Relaxed surfaces of CaSiCu2Se4 (I-42m)

Miller indices refer to the conventional cell with roughly a = 6.1 Å, c = 9.8 Å. A slab's termination, or an adsorbate's site, needn't be the most stable one. Unless it was free, the lattice is the bulk crystal's, which may come from another functional.

A (001) slab (3 Ca, 6 Cu, 12 Se and 3 Si atoms), relaxed in r2SCAN:
24
Lattice="6.1583 0 0 0 6.1583 0 0 0 29.6264" pbc="T T F"
Se 4.362 1.706 8.603
Se 1.796 4.453 8.603
Cu 0 3.079 8.682
Si 3.079 3.079 9.898
Ca 0 0 10.242
Se 1.833 1.822 11.358
Se 4.325 4.336 11.358
Cu 0 3.079 12.334
Cu 3.079 0 12.392
Se 4.874 1.293 13.449
Se 1.285 4.865 13.449
Si 0 0 14.813
Ca 3.079 3.079 14.813
Se 1.285 1.293 16.177
Se 4.874 4.865 16.177
Cu 3.079 0 17.234
Cu 0 3.079 17.292
Se 4.325 1.822 18.268
Se 1.833 4.336 18.268
Ca 0 0 19.385
Si 3.079 3.079 19.729
Cu 0 3.079 20.944
Se 1.796 1.706 21.024
Se 4.362 4.453 21.024

A (001) slab (3 Ca, 6 Cu, 12 Se and 3 Si atoms), relaxed in r2SCAN with the first 8 atoms held:
24
Lattice="6.1583 0 0 0 6.1583 0 0 0 28.5505" pbc="T T F"
Cu 3.079 0 12.379
Cu 0 3.079 12.379
Se 4.374 1.785 13.455
Se 1.785 4.374 13.455
Ca 0 0 14.813
Si 3.079 3.079 14.813
Se 1.785 1.785 16.172
Se 4.374 4.374 16.172
Cu 3.079 0 8.139
Cu 0 3.079 8.139
Se 4.653 1.505 8.68
Se 1.505 4.653 8.68
Si 0 0 9.867
Ca 3.079 3.079 10.733
Se 1.209 1.209 11.365
Se 4.949 4.949 11.365
Cu 3.079 0 17.31
Cu 0 3.079 17.31
Se 4.885 1.274 18.242
Se 1.274 4.885 18.242
Ca 3.079 3.079 19.667
Si 0 0 19.759
Se 1.294 1.294 20.986
Se 4.864 4.864 20.986
